Relaxed structures from a DFT study of an adatom of S on the Se face on free-standing monolayer WSSe (Janus 2H)

They can include metastable forms and reference structures, such as a clean host or a free molecule. Learned potentials proposed many of the starting structures, and made any amorphous part.

A slab (S37Se36W36, charge +2), relaxed in r2SCAN+rVV10:
109
Lattice="19.4011 0 0 -9.7005 16.8018 0 0 0 19" pbc="T T F"
S -8.076 15.922 6.894
Se -0.002 1.867 8.849
Se 12.93 1.868 8.849
Se -1.623 4.666 8.848
Se 1.617 4.671 8.849
Se 4.857 4.666 8.849
Se 8.082 4.667 8.85
Se 11.317 4.674 8.847
Se 14.553 4.667 8.849
Se -3.234 7.473 8.846
Se 0.003 7.467 8.845
Se 3.231 7.466 8.845
Se 6.468 7.473 8.846
Se 9.705 7.467 8.848
Se 12.93 7.467 8.848
Se -4.848 10.267 8.85
Se -1.622 10.268 8.846
Se 1.617 10.274 8.845
Se 4.856 10.268 8.846
Se 8.082 10.267 8.849
Se 0.003 13.068 8.847
Se 3.231 13.068 8.847
Se 1.617 15.875 8.847
Se 3.236 1.868 8.85
Se 6.468 1.874 8.854
Se 9.704 1.867 8.85
Se 16.167 1.874 8.853
Se 11.318 10.273 8.856
Se -6.475 13.065 8.853
Se -3.239 13.075 8.855
Se 6.473 13.075 8.855
Se 9.709 13.064 8.852
Se -4.842 15.868 8.853
Se -1.62 15.869 8.853
Se 4.854 15.869 8.852
Se 8.077 15.868 8.852
Se -8.082 15.881 8.97
W 11.317 2.815 10.549
W -3.235 5.614 10.548
W -0.011 5.597 10.546
W 3.244 5.597 10.546
W 6.469 5.614 10.548
W 9.694 5.597 10.549
W 12.941 5.597 10.548
W -1.608 8.397 10.545
W 1.617 8.413 10.545
W 4.842 8.397 10.545
W 8.092 8.396 10.548
W 14.543 8.396 10.548
W -3.234 11.209 10.55
W -0.009 11.197 10.546
W 3.243 11.197 10.545
W 6.468 11.209 10.549
W 1.617 14.015 10.547
W 4.839 13.997 10.549
W -0.006 16.799 10.549
W 3.24 16.799 10.549
W 3.295 0.021 10.574
W 6.468 0.012 10.556
W 16.166 0.012 10.554
W 19.34 0.021 10.574
W -1.607 2.801 10.554
W 1.617 2.811 10.551
W 4.841 2.801 10.555
W 8.094 2.798 10.551
W 14.541 2.798 10.55
W 11.317 8.409 10.551
W -6.453 11.199 10.555
W 9.687 11.199 10.555
W -4.868 14 10.557
W -1.605 13.997 10.55
W 8.102 14 10.556
W 11.317 13.956 10.578
S 0.001 1.884 12.097
S 3.232 1.885 12.098
S 6.471 1.878 12.085
S 9.708 1.866 12.081
S 12.927 1.866 12.08
S 16.164 1.878 12.083
S -1.624 4.671 12.081
S 1.617 4.678 12.076
S 4.858 4.671 12.081
S 8.08 4.669 12.08
S 11.318 4.676 12.081
S 14.555 4.668 12.08
S -3.232 7.475 12.079
S 0.006 7.467 12.076
S 3.228 7.467 12.076
S 6.466 7.476 12.078
S 9.705 7.465 12.08
S 12.93 7.465 12.08
S -4.842 10.26 12.083
S -1.62 10.265 12.078
S 1.617 10.274 12.076
S 4.854 10.265 12.077
S 8.076 10.261 12.082
S 11.318 10.27 12.081
S -6.461 13.051 12.106
S -3.232 13.073 12.08
S 0.007 13.065 12.078
S 3.227 13.065 12.078
S 6.466 13.073 12.078
S 9.695 13.05 12.106
S -8.084 15.877 12.056
S -4.825 15.861 12.104
S -1.616 15.867 12.081
S 1.617 15.875 12.08
S 4.85 15.866 12.08
S 8.059 15.862 12.102

A slab (S37Se36W36, charge +1, net moment 1 μB), relaxed in r2SCAN+rVV10:
109
Lattice="19.4011 0 0 -9.7005 16.8018 0 0 0 19" pbc="T T F"
S 8.087 15.9 6.894
Se -1.616 10.271 8.85
Se 0.004 1.868 8.855
Se 3.235 1.87 8.859
Se 6.469 1.868 8.854
Se 9.7 1.868 8.854
Se 12.934 1.87 8.859
Se 16.164 1.868 8.855
Se -1.616 4.666 8.855
Se 1.621 4.667 8.854
Se 4.85 4.667 8.854
Se 8.085 4.67 8.853
Se 11.319 4.667 8.854
Se 14.548 4.667 8.854
Se -3.232 7.466 8.85
Se -0.001 7.467 8.85
Se 3.235 7.47 8.851
Se 6.47 7.467 8.853
Se 9.699 7.467 8.853
Se 12.934 7.469 8.851
Se -4.852 10.268 8.85
Se 1.62 10.268 8.851
Se 4.85 10.266 8.854
Se 8.085 10.27 8.859
Se 11.319 10.266 8.853
Se -6.471 13.072 8.858
Se -3.232 13.068 8.851
Se 0 13.068 8.851
Se 3.239 13.073 8.859
Se 6.471 13.064 8.856
Se 9.698 13.064 8.855
Se -8.078 15.87 8.855
Se -4.85 15.87 8.855
Se -1.616 15.872 8.852
Se 1.618 15.869 8.856
Se 4.845 15.87 8.856
Se 8.085 15.877 8.973
W -4.846 8.4 10.549
W -1.616 8.405 10.549
W 1.614 8.4 10.549
W -3.236 11.2 10.549
W 0.004 11.2 10.549
W 0.054 0.025 10.576
W 3.236 0.002 10.558
W 6.467 -0.001 10.553
W 9.702 0 10.553
W 12.933 0.002 10.559
W 16.115 0.024 10.576
W -1.616 2.802 10.556
W 1.613 2.803 10.558
W 4.856 2.8 10.554
W 8.084 2.806 10.553
W 11.313 2.8 10.555
W 14.556 2.804 10.559
W 0.005 5.6 10.551
W 3.235 5.606 10.552
W 6.466 5.599 10.552
W 9.703 5.6 10.553
W 12.934 5.606 10.552
W 16.164 5.6 10.551
W 4.853 8.399 10.552
W 8.084 8.402 10.554
W 11.316 8.398 10.552
W -6.467 11.202 10.552
W 3.234 11.202 10.552
W 6.459 11.2 10.557
W 9.71 11.2 10.557
W -4.844 14.001 10.552
W -1.616 14.006 10.55
W 1.611 14 10.553
W 4.86 14.004 10.56
W 8.084 13.95 10.576
W 11.309 14.003 10.559
S 0.002 1.885 12.103
S 3.238 1.873 12.087
S 6.472 1.866 12.085
S 9.697 1.867 12.085
S 12.932 1.873 12.087
S 16.166 1.884 12.103
S -1.616 4.674 12.082
S 1.621 4.672 12.085
S 4.849 4.669 12.084
S 8.085 4.671 12.084
S 11.319 4.668 12.084
S 14.547 4.672 12.086
S -3.23 7.468 12.081
S -0.002 7.468 12.081
S 3.233 7.472 12.082
S 6.469 7.465 12.084
S 9.7 7.466 12.084
S 12.936 7.472 12.083
S -4.851 10.266 12.081
S -1.616 10.271 12.08
S 1.618 10.266 12.082
S 4.845 10.262 12.086
S 8.085 10.267 12.084
S 11.324 10.262 12.085
S -6.464 13.07 12.082
S -3.229 13.066 12.082
S -0.004 13.066 12.082
S 3.233 13.07 12.082
S 6.458 13.052 12.106
S 9.71 13.053 12.105
S -8.061 15.862 12.106
S -4.847 15.867 12.085
S -1.616 15.87 12.084
S 1.614 15.866 12.086
S 4.829 15.863 12.106
S 8.085 15.873 12.059

A slab (S37Se36W36), relaxed in r2SCAN+rVV10:
109
Lattice="19.4011 0 0 -9.7005 16.8018 0 0 0 19" pbc="T T F"
S 8.082 15.869 6.889
Se 0.006 1.868 8.865
Se 3.234 1.866 8.869
Se 6.467 1.867 8.862
Se 9.702 1.867 8.861
Se 12.936 1.867 8.866
Se 16.166 1.869 8.864
Se -1.616 4.662 8.866
Se 1.618 4.667 8.862
Se 4.851 4.666 8.862
Se 8.084 4.667 8.861
Se 11.317 4.667 8.861
Se 14.55 4.667 8.861
Se -3.233 7.466 8.859
Se 0 7.466 8.859
Se 3.234 7.467 8.86
Se 6.468 7.467 8.861
Se 9.7 7.468 8.861
Se 12.934 7.467 8.86
Se -4.851 10.268 8.859
Se -1.616 10.267 8.859
Se 1.618 10.268 8.859
Se 4.851 10.267 8.861
Se 8.084 10.268 8.867
Se 11.317 10.267 8.862
Se -6.47 13.071 8.866
Se -3.234 13.069 8.859
Se 0.001 13.069 8.859
Se 3.238 13.07 8.865
Se 6.469 13.064 8.864
Se 9.702 13.064 8.864
Se -8.079 15.872 8.865
Se -4.849 15.869 8.863
Se -1.616 15.869 8.86
Se 1.617 15.869 8.861
Se 4.848 15.871 8.863
Se 8.086 15.869 8.975
W 0.046 0.026 10.582
W 6.469 0 10.56
W 9.701 0 10.559
W 16.124 0.026 10.581
W -1.615 2.795 10.568
W 1.614 2.806 10.566
W 4.853 2.801 10.562
W 8.085 2.8 10.559
W 11.317 2.801 10.56
W 14.555 2.805 10.564
W -3.235 5.601 10.559
W 0.002 5.602 10.56
W 3.235 5.601 10.56
W 6.467 5.601 10.559
W 9.702 5.601 10.559
W 12.934 5.601 10.559
W -4.849 8.401 10.557
W -1.616 8.4 10.557
W 1.616 8.401 10.557
W 4.851 8.4 10.559
W 8.084 8.399 10.561
W 11.317 8.4 10.559
W -6.466 11.199 10.559
W -3.233 11.201 10.556
W 0.001 11.201 10.556
W 3.234 11.199 10.559
W 6.461 11.201 10.565
W 9.707 11.201 10.565
W 8.085 13.95 10.581
W -8.087 14.004 10.568
W -4.847 14.002 10.56
W -1.616 14 10.557
W 1.615 14.003 10.558
W 4.855 14.004 10.567
W -6.463 16.797 10.566
W 3.232 16.797 10.564
S 0.006 1.884 12.111
S 3.237 1.868 12.092
S 6.47 1.867 12.091
S 9.701 1.867 12.09
S 12.933 1.867 12.09
S 16.164 1.883 12.109
S -1.616 4.67 12.089
S 1.619 4.674 12.093
S 4.852 4.668 12.09
S 8.085 4.667 12.089
S 11.317 4.668 12.09
S 14.55 4.672 12.091
S -3.233 7.469 12.088
S 0 7.469 12.088
S 3.233 7.468 12.088
S 6.467 7.466 12.09
S 9.701 7.466 12.09
S 12.936 7.468 12.088
S -4.848 10.267 12.088
S -1.616 10.267 12.086
S 1.616 10.267 12.088
S 4.846 10.263 12.092
S 8.083 10.265 12.091
S 11.322 10.264 12.092
S -6.463 13.066 12.089
S -3.231 13.066 12.088
S 0 13.067 12.088
S 3.232 13.067 12.088
S 6.455 13.055 12.109
S 9.714 13.055 12.11
S -8.065 15.864 12.111
S -4.843 15.866 12.093
S -1.616 15.867 12.088
S 1.612 15.867 12.091
S 4.834 15.864 12.109
S 8.086 15.869 12.066

A slab (S37Se36W36), relaxed in HSE06:
109
Lattice="19.3317 0 0 -9.6658 16.7417 0 0 0 19" pbc="T T F"
S 8.053 15.812 6.89
Se 0.005 1.864 8.873
Se 3.223 1.86 8.879
Se 6.444 1.861 8.875
Se 9.666 1.861 8.875
Se 12.887 1.861 8.879
Se 16.105 1.864 8.873
Se -1.611 4.647 8.877
Se 1.613 4.652 8.874
Se 4.834 4.65 8.875
Se 8.055 4.651 8.876
Se 11.276 4.65 8.876
Se 14.497 4.652 8.874
Se -3.222 7.44 8.872
Se 0 7.44 8.872
Se 3.223 7.441 8.874
Se 6.445 7.44 8.875
Se 9.665 7.44 8.876
Se 12.887 7.441 8.874
Se -4.833 10.231 8.872
Se -1.611 10.231 8.872
Se 1.612 10.231 8.872
Se 4.833 10.229 8.874
Se 8.055 10.231 8.879
Se 11.278 10.229 8.875
Se -6.446 13.023 8.877
Se -3.222 13.021 8.872
Se 0.001 13.022 8.872
Se 3.225 13.023 8.878
Se 6.443 13.015 8.874
Se 9.667 13.015 8.873
Se -8.049 15.814 8.873
Se -4.83 15.812 8.874
Se -1.611 15.812 8.874
Se 1.609 15.812 8.874
Se 4.827 15.814 8.873
Se 8.055 15.812 8.977
W 0.042 0.024 10.582
W 6.445 0 10.569
W 9.665 0 10.569
W 16.068 0.024 10.582
W 1.609 2.796 10.571
W 4.835 2.791 10.57
W 8.055 2.79 10.569
W 11.275 2.791 10.57
W 14.501 2.796 10.572
W 17.721 2.786 10.572
W -3.223 5.582 10.568
W 0.002 5.582 10.567
W 3.223 5.581 10.568
W 6.444 5.581 10.569
W 9.666 5.581 10.57
W 12.887 5.581 10.569
W -4.832 8.371 10.567
W -1.611 8.371 10.566
W 1.611 8.371 10.566
W 4.833 8.37 10.569
W 8.055 8.369 10.57
W 11.277 8.37 10.569
W -6.443 11.159 10.568
W -3.222 11.161 10.566
W 0.001 11.161 10.566
W 3.222 11.159 10.568
W 6.438 11.161 10.572
W 9.672 11.161 10.572
W 8.055 13.903 10.582
W -4.83 13.952 10.568
W -1.611 13.951 10.566
W 1.609 13.952 10.568
W 4.837 13.954 10.573
W 11.273 13.954 10.572
W -6.44 16.737 10.571
W 3.218 16.737 10.572
S 0.005 1.876 12.109
S 3.223 1.861 12.095
S 6.445 1.86 12.096
S 9.665 1.86 12.096
S 12.887 1.861 12.095
S 16.105 1.876 12.11
S -1.611 4.652 12.092
S 1.612 4.656 12.096
S 4.834 4.651 12.096
S 8.055 4.65 12.095
S 11.277 4.651 12.096
S 14.498 4.656 12.096
S -3.221 7.442 12.093
S 0 7.442 12.093
S 3.221 7.441 12.094
S 6.444 7.44 12.096
S 9.667 7.44 12.096
S 12.889 7.441 12.094
S -4.831 10.231 12.093
S -1.611 10.231 12.092
S 1.61 10.231 12.093
S 4.829 10.227 12.097
S 8.055 10.23 12.095
S 11.281 10.227 12.097
S -6.442 13.021 12.092
S -3.221 13.02 12.093
S -0.001 13.02 12.093
S 3.221 13.021 12.093
S 6.433 13.01 12.11
S 9.677 13.01 12.11
S -8.039 15.808 12.109
S -4.828 15.81 12.096
S -1.611 15.81 12.094
S 1.606 15.81 12.096
S 4.817 15.808 12.11
S 8.055 15.812 12.065

A slab (S37Se36W36, charge -1, net moment 1 μB), relaxed in r2SCAN+rVV10:
109
Lattice="19.4011 0 0 -9.7005 16.8018 0 0 0 19" pbc="T T F"
S 8.084 15.864 6.754
Se 8.084 15.866 8.949
Se -0.001 1.857 8.978
Se 3.23 1.863 8.984
Se 6.465 1.865 8.981
Se 9.703 1.865 8.981
Se 12.938 1.863 8.983
Se 16.169 1.857 8.978
Se -1.616 4.656 8.982
Se 1.614 4.661 8.981
Se 4.849 4.664 8.981
Se 8.084 4.665 8.981
Se 11.319 4.664 8.981
Se 14.554 4.662 8.981
Se -3.233 7.464 8.98
Se 0 7.464 8.98
Se 3.234 7.466 8.981
Se 6.468 7.467 8.981
Se 9.7 7.467 8.981
Se 12.934 7.466 8.982
Se -4.852 10.267 8.981
Se -1.617 10.266 8.98
Se 1.618 10.267 8.98
Se 4.853 10.271 8.981
Se 8.085 10.27 8.984
Se 11.316 10.271 8.982
Se -6.475 13.071 8.983
Se -3.235 13.067 8.981
Se 0.002 13.067 8.98
Se 3.242 13.071 8.982
Se 6.474 13.072 8.978
Se 9.695 13.072 8.979
Se -8.091 15.869 8.979
Se -4.855 15.866 8.981
Se -1.617 15.867 8.981
Se 1.622 15.866 8.98
Se 4.858 15.869 8.978
W 3.235 -0.001 10.682
W 12.934 -0.001 10.681
W 1.618 2.799 10.682
W 4.849 2.798 10.68
W 8.084 2.797 10.678
W 11.319 2.798 10.679
W 14.55 2.799 10.681
W 17.785 2.793 10.681
W -3.232 5.598 10.679
W -0.001 5.598 10.679
W 3.232 5.598 10.678
W 6.466 5.599 10.678
W 9.702 5.599 10.678
W 12.936 5.598 10.678
W -4.849 8.4 10.678
W -1.616 8.399 10.677
W 1.616 8.4 10.677
W 4.85 8.401 10.678
W 8.084 8.401 10.68
W 11.318 8.401 10.679
W -6.467 11.201 10.68
W -3.233 11.199 10.678
W 0 11.199 10.677
W 3.234 11.201 10.678
W 6.467 11.198 10.682
W 9.701 11.198 10.683
W -4.852 13.999 10.679
W -1.616 13.999 10.677
W 1.619 13.999 10.678
W 4.856 14.003 10.681
W 8.084 14.024 10.688
W 11.312 14.003 10.683
W -3.235 16.798 10.678
W 0.002 16.798 10.678
W 6.488 16.788 10.688
W 9.68 16.788 10.689
S 0 1.861 12.211
S 3.233 1.865 12.21
S 6.467 1.864 12.207
S 9.701 1.864 12.207
S 12.935 1.865 12.209
S 16.168 1.861 12.211
S -1.616 4.662 12.208
S 1.615 4.667 12.209
S 4.849 4.666 12.207
S 8.084 4.665 12.206
S 11.319 4.666 12.207
S 14.553 4.666 12.209
S -3.232 7.466 12.207
S 0 7.466 12.207
S 3.233 7.467 12.207
S 6.466 7.466 12.208
S 9.702 7.466 12.208
S 12.936 7.466 12.208
S -4.849 10.266 12.208
S -1.616 10.266 12.207
S 1.616 10.266 12.207
S 4.848 10.267 12.209
S 8.084 10.266 12.21
S 11.32 10.267 12.21
S -6.469 13.068 12.209
S -3.233 13.066 12.208
S 0 13.066 12.207
S 3.236 13.068 12.208
S 6.47 13.069 12.211
S 9.697 13.069 12.212
S -8.087 15.868 12.212
S -4.85 15.865 12.21
S -1.616 15.865 12.207
S 1.617 15.864 12.209
S 4.854 15.868 12.211
S 8.084 15.867 12.246

A slab (S37Se36W36, charge -1, net moment 1 μB), relaxed in HSE06:
109
Lattice="19.3317 0 0 -9.6658 16.7417 0 0 0 19" pbc="T T F"
S 8.057 15.805 6.752
Se 8.055 15.811 8.949
Se -0.001 1.854 8.99
Se 3.22 1.859 8.998
Se 6.443 1.86 8.999
Se 9.667 1.86 8.999
Se 12.89 1.859 8.999
Se 16.11 1.854 8.991
Se -1.611 4.643 8.998
Se 1.609 4.648 8.997
Se 4.833 4.65 8.999
Se 11.278 4.65 8.999
Se 14.501 4.647 8.998
Se 8.055 4.651 9
Se -3.221 7.439 8.998
Se 0 7.439 8.998
Se 3.222 7.441 8.999
Se 6.445 7.442 8.999
Se 9.666 7.442 8.999
Se 12.888 7.441 8.999
Se -4.834 10.232 8.998
Se -1.611 10.231 8.999
Se 1.612 10.232 8.999
Se 4.835 10.235 8.998
Se 8.055 10.233 8.998
Se 11.275 10.235 8.997
Se -6.45 13.025 8.997
Se -3.223 13.022 8.998
Se 0.002 13.022 8.999
Se 3.228 13.025 8.998
Se 6.448 13.025 8.991
Se 9.661 13.025 8.99
Se -8.06 15.814 8.99
Se -4.836 15.811 8.997
Se -1.611 15.812 8.999
Se 1.615 15.811 8.998
Se 4.838 15.814 8.991
W 3.223 0.002 10.691
W 6.443 -0.002 10.691
W 9.667 -0.001 10.692
W 12.887 0.002 10.692
W 1.613 2.79 10.691
W 4.832 2.79 10.692
W 8.055 2.79 10.692
W 11.278 2.79 10.693
W 14.497 2.79 10.692
W 17.721 2.785 10.69
W -3.22 5.58 10.691
W -0.001 5.579 10.691
W 3.22 5.58 10.692
W 6.443 5.581 10.692
W 9.667 5.581 10.692
W 12.89 5.58 10.692
W -4.832 8.371 10.691
W -1.611 8.371 10.691
W 1.611 8.371 10.691
W 4.832 8.373 10.692
W 8.055 8.372 10.692
W 11.278 8.373 10.691
W -6.444 11.163 10.69
W -3.222 11.161 10.691
W 0 11.161 10.691
W 3.222 11.163 10.691
W 6.445 11.16 10.692
W 9.665 11.16 10.691
W -4.835 13.951 10.69
W -1.611 13.951 10.691
W 1.613 13.951 10.691
W 4.838 13.954 10.69
W 8.055 13.979 10.691
W 11.272 13.954 10.689
W 6.468 16.728 10.692
W 9.642 16.728 10.691
S -0.001 1.853 12.214
S 3.221 1.859 12.217
S 6.443 1.859 12.217
S 9.666 1.859 12.218
S 12.889 1.86 12.218
S 16.111 1.853 12.214
S -1.611 4.646 12.216
S 1.609 4.65 12.217
S 4.832 4.651 12.217
S 8.055 4.651 12.217
S 11.278 4.651 12.218
S 14.501 4.65 12.218
S -3.221 7.441 12.217
S 0 7.44 12.217
S 3.221 7.441 12.217
S 6.443 7.442 12.217
S 9.667 7.442 12.217
S 12.889 7.442 12.217
S -4.833 10.232 12.217
S -1.611 10.231 12.217
S 1.611 10.232 12.217
S 4.833 10.233 12.218
S 8.055 10.232 12.217
S 11.278 10.234 12.217
S -6.448 13.024 12.215
S -3.223 13.021 12.217
S 0.001 13.021 12.217
S 3.226 13.024 12.216
S 6.45 13.026 12.214
S 9.66 13.027 12.213
S -8.062 15.814 12.213
S -4.835 15.81 12.217
S -1.611 15.811 12.217
S 1.613 15.81 12.218
S 4.84 15.814 12.214
S 8.055 15.811 12.248

A slab (S37Se36W36, charge -2), relaxed in r2SCAN+rVV10:
109
Lattice="19.4011 0 0 -9.7005 16.8018 0 0 0 19" pbc="T T F"
S 9.212 15.218 6.733
Se 8.179 15.814 8.73
Se 16.171 1.826 9.028
Se -0.013 1.858 8.985
Se 3.23 1.857 9
Se 6.466 1.865 9.011
Se 9.704 1.867 9.017
Se 12.941 1.863 9.027
Se -1.623 4.651 9.011
Se 1.61 4.661 9.002
Se 4.848 4.664 9.006
Se 8.085 4.667 9.013
Se 11.32 4.664 9.017
Se 14.555 4.655 9.016
Se -3.234 7.461 9.01
Se -0.002 7.465 9.004
Se 3.233 7.468 9.004
Se 6.469 7.471 9.006
Se 9.702 7.469 9.011
Se 12.935 7.465 9.012
Se -4.849 10.267 9.005
Se -1.615 10.267 9.006
Se 1.618 10.271 9.004
Se 4.852 10.277 9.002
Se 8.09 10.276 9
Se 11.318 10.271 9.002
Se -6.471 13.07 8.988
Se -3.232 13.068 9.005
Se 0.006 13.072 9.01
Se 3.245 13.081 9.011
Se 6.468 13.084 8.985
Se 9.695 13.067 8.966
Se -8.085 15.874 8.966
Se -4.853 15.867 9.002
Se -1.614 15.869 9.012
Se 1.629 15.871 9.016
Se 4.887 15.886 9.028
W 8.093 14.076 10.648
W 9.641 16.756 10.647
W 12.934 -0.001 10.723
W 1.616 2.79 10.691
W 4.844 2.798 10.703
W 8.082 2.799 10.709
W 11.317 2.8 10.717
W 14.552 2.801 10.723
W 17.775 2.788 10.708
W -3.231 5.598 10.71
W -0.004 5.599 10.701
W 3.228 5.599 10.7
W 6.464 5.603 10.704
W 9.701 5.603 10.709
W 12.938 5.6 10.712
W -4.848 8.402 10.706
W -1.616 8.401 10.703
W 1.616 8.402 10.7
W 4.849 8.406 10.7
W 8.083 8.408 10.703
W 11.321 8.406 10.706
W -6.467 11.205 10.697
W -3.231 11.2 10.701
W 0.001 11.201 10.703
W 3.233 11.206 10.701
W 6.476 11.208 10.691
W 9.705 11.2 10.703
W -4.853 14 10.697
W -1.616 13.999 10.706
W 1.621 14.001 10.71
W 4.857 14.016 10.708
W 11.307 14.007 10.672
W -6.464 16.799 10.702
W -3.236 16.796 10.706
W 0.002 16.798 10.712
W 6.508 16.779 10.764
S -0.003 1.831 12.204
S 3.224 1.863 12.228
S 6.46 1.864 12.233
S 9.697 1.865 12.241
S 12.933 1.868 12.249
S -1.612 4.659 12.235
S 1.61 4.657 12.224
S 4.844 4.667 12.23
S 8.08 4.67 12.236
S 11.317 4.672 12.241
S 14.555 4.671 12.246
S -3.23 7.469 12.236
S 0.001 7.467 12.231
S 3.232 7.468 12.228
S 6.464 7.473 12.23
S 9.7 7.475 12.234
S 12.937 7.472 12.237
S -4.851 10.273 12.23
S -1.616 10.267 12.232
S 1.618 10.267 12.231
S 4.856 10.279 12.224
S 8.082 10.278 12.229
S 11.323 10.277 12.233
S -6.482 13.077 12.217
S -3.238 13.066 12.23
S 0.001 13.065 12.235
S 3.243 13.068 12.235
S 6.496 13.089 12.204
S 9.684 13.096 12.197
S -8.116 15.869 12.197
S -4.855 15.859 12.233
S -1.619 15.864 12.237
S 1.615 15.863 12.246
S 16.171 1.863 12.253
S 4.855 15.868 12.252
S 8.106 15.855 12.267

A slab (S37Se36W36, charge -2), relaxed in r2SCAN+rVV10:
109
Lattice="19.4011 0 0 -9.7005 16.8018 0 0 0 19" pbc="T T F"
S 9.646 14.923 6.787
Se 9.699 13.115 8.888
Se 8.128 15.842 8.88
Se -8.115 15.851 8.902
Se 3.228 1.848 8.983
Se 16.175 1.845 8.986
Se -0.001 1.854 8.964
Se 6.463 1.864 8.986
Se 9.702 1.867 8.985
Se 12.94 1.864 8.989
Se -1.616 4.658 8.978
Se 1.616 4.659 8.977
Se 4.849 4.663 8.981
Se 8.085 4.668 8.985
Se 11.318 4.667 8.985
Se 14.553 4.661 8.982
Se -3.236 7.466 8.978
Se 0 7.467 8.973
Se 3.237 7.467 8.977
Se 6.472 7.473 8.982
Se 9.701 7.474 8.988
Se 12.931 7.472 8.982
Se -4.857 10.272 8.978
Se -1.617 10.268 8.973
Se 1.619 10.269 8.973
Se 4.859 10.274 8.978
Se 8.1 10.285 8.985
Se 11.303 10.284 8.985
Se -6.478 13.074 8.964
Se -3.24 13.071 8.977
Se 0.001 13.071 8.977
Se 3.243 13.073 8.978
Se 6.48 13.076 8.965
Se -4.869 15.872 8.983
Se -1.621 15.87 8.981
Se 1.624 15.87 8.982
Se 4.874 15.874 8.986
W 8.108 14.018 10.648
W 11.293 14.012 10.649
W 9.696 16.775 10.648
W 1.616 2.792 10.672
W 4.846 2.799 10.681
W 8.083 2.8 10.681
W 11.319 2.8 10.682
W 14.556 2.799 10.684
W 17.785 2.792 10.674
W -3.23 5.6 10.676
W 0 5.602 10.672
W 3.231 5.6 10.675
W 6.465 5.603 10.679
W 9.701 5.603 10.682
W 12.938 5.603 10.679
W -4.849 8.404 10.675
W -1.615 8.402 10.671
W 1.616 8.402 10.671
W 4.85 8.404 10.675
W 8.083 8.406 10.683
W 11.32 8.406 10.683
W -3.232 11.201 10.671
W 0.001 11.2 10.671
W 3.233 11.201 10.672
W 6.475 11.207 10.673
W 9.702 11.22 10.701
W 12.928 11.206 10.674
W -4.857 14.005 10.672
W -1.618 13.999 10.674
W 1.62 14 10.675
W 4.859 14.006 10.674
W -6.479 16.794 10.696
W -3.236 16.798 10.681
W 0.001 16.798 10.679
W 3.238 16.798 10.684
W 6.486 16.793 10.703
S 0.001 1.85 12.192
S 3.226 1.867 12.211
S 6.464 1.865 12.208
S 9.701 1.864 12.209
S 12.938 1.865 12.21
S 16.176 1.867 12.213
S -1.611 4.663 12.202
S 1.612 4.663 12.2
S 4.846 4.669 12.207
S 8.082 4.669 12.209
S 11.32 4.669 12.209
S 14.556 4.67 12.209
S -3.23 7.469 12.203
S 0.001 7.469 12.201
S 3.231 7.469 12.202
S 6.463 7.471 12.208
S 9.701 7.472 12.21
S 12.939 7.471 12.208
S -4.851 10.274 12.201
S -1.615 10.268 12.201
S 1.617 10.268 12.201
S 4.852 10.275 12.201
S 8.081 10.275 12.212
S 11.323 10.275 12.212
S -6.481 13.077 12.192
S -3.239 13.066 12.2
S 0 13.065 12.202
S 3.24 13.066 12.201
S 6.483 13.077 12.192
S 9.7 13.09 12.206
S -8.102 15.858 12.201
S -4.853 15.861 12.211
S -1.617 15.863 12.207
S 1.618 15.863 12.209
S 4.855 15.862 12.213
S 8.103 15.857 12.208

A slab (S37Se36W36), relaxed in r2SCAN+rVV10:
109
Lattice="19.4011 0 0 -9.7005 16.8018 0 0 0 19" pbc="T T F"
Se 9.682 13.095 6.785
Se -0.011 1.84 8.922
Se 16.178 1.847 8.92
Se 3.228 1.863 8.904
Se 6.466 1.866 8.898
Se 9.703 1.867 8.899
Se 12.941 1.863 8.905
Se -1.617 4.657 8.904
Se 1.613 4.659 8.9
Se 4.849 4.665 8.897
Se 8.085 4.668 8.897
Se 11.318 4.667 8.899
Se 14.554 4.661 8.902
Se -3.234 7.466 8.898
Se 0 7.465 8.897
Se 3.235 7.469 8.895
Se 6.468 7.469 8.898
Se 9.7 7.471 8.904
Se 12.934 7.467 8.899
Se -4.856 10.272 8.903
Se -1.617 10.269 8.896
Se 1.62 10.271 8.897
Se 4.859 10.279 8.905
Se 8.084 10.272 8.905
Se 11.313 10.269 8.904
Se -6.47 13.075 8.907
Se -3.234 13.071 8.9
Se 0.003 13.071 8.899
Se 3.242 13.075 8.906
Se 6.479 13.095 8.918
Se -8.105 15.872 8.919
Se -4.858 15.869 8.908
Se -1.617 15.87 8.899
Se 1.626 15.87 8.903
Se 4.876 15.87 8.925
Se 9.687 13.086 9.021
S 8.079 15.873 9.102
W 3.225 0.004 10.609
W 6.467 0.001 10.598
W 9.702 0 10.597
W 12.939 0.001 10.607
W -1.618 2.799 10.615
W 1.615 2.797 10.604
W 4.85 2.8 10.597
W 8.084 2.801 10.595
W 11.32 2.801 10.598
W 14.554 2.797 10.605
W -3.232 5.6 10.598
W -0.001 5.599 10.597
W 3.232 5.6 10.594
W 6.467 5.601 10.595
W 9.7 5.6 10.597
W 12.935 5.6 10.597
W -4.85 8.399 10.597
W -1.617 8.401 10.594
W 1.617 8.402 10.593
W 4.851 8.401 10.595
W 8.077 8.404 10.603
W 11.322 8.402 10.602
W -3.231 11.203 10.596
W 0.001 11.201 10.594
W 3.233 11.205 10.599
W 6.474 11.211 10.61
W 9.698 11.156 10.624
W 12.929 11.205 10.606
W -8.043 14.027 10.632
W -4.849 13.997 10.605
W -1.616 14.003 10.596
W 1.619 14.003 10.6
W 4.85 13.998 10.62
W 6.488 16.798 10.637
W 9.681 16.785 10.639
W 8.042 14.049 10.652
S 0.002 1.872 12.146
S 3.236 1.873 12.134
S 6.468 1.869 12.127
S 9.701 1.868 12.126
S 12.933 1.869 12.133
S 16.165 1.877 12.149
S -1.616 4.674 12.133
S 1.617 4.669 12.127
S 4.849 4.668 12.124
S 8.083 4.667 12.126
S 11.317 4.667 12.127
S 14.551 4.669 12.129
S -3.232 7.469 12.126
S 0.001 7.469 12.123
S 3.233 7.468 12.123
S 6.462 7.464 12.128
S 9.7 7.466 12.128
S 12.938 7.464 12.129
S -4.848 10.267 12.126
S -1.615 10.267 12.124
S 1.616 10.267 12.125
S 4.849 10.267 12.127
S 11.328 10.255 12.148
S -3.227 13.067 12.129
S 0 13.067 12.126
S 3.225 13.065 12.137
S 9.703 13.065 12.121
S -4.848 15.87 12.131
S -1.615 15.869 12.127
S 1.616 15.87 12.13
S 4.845 15.869 12.147
S 8.072 10.256 12.151
S -6.447 13.063 12.152
S 6.449 13.063 12.165
S -8.076 15.882 12.165
S 8.077 15.886 12.215
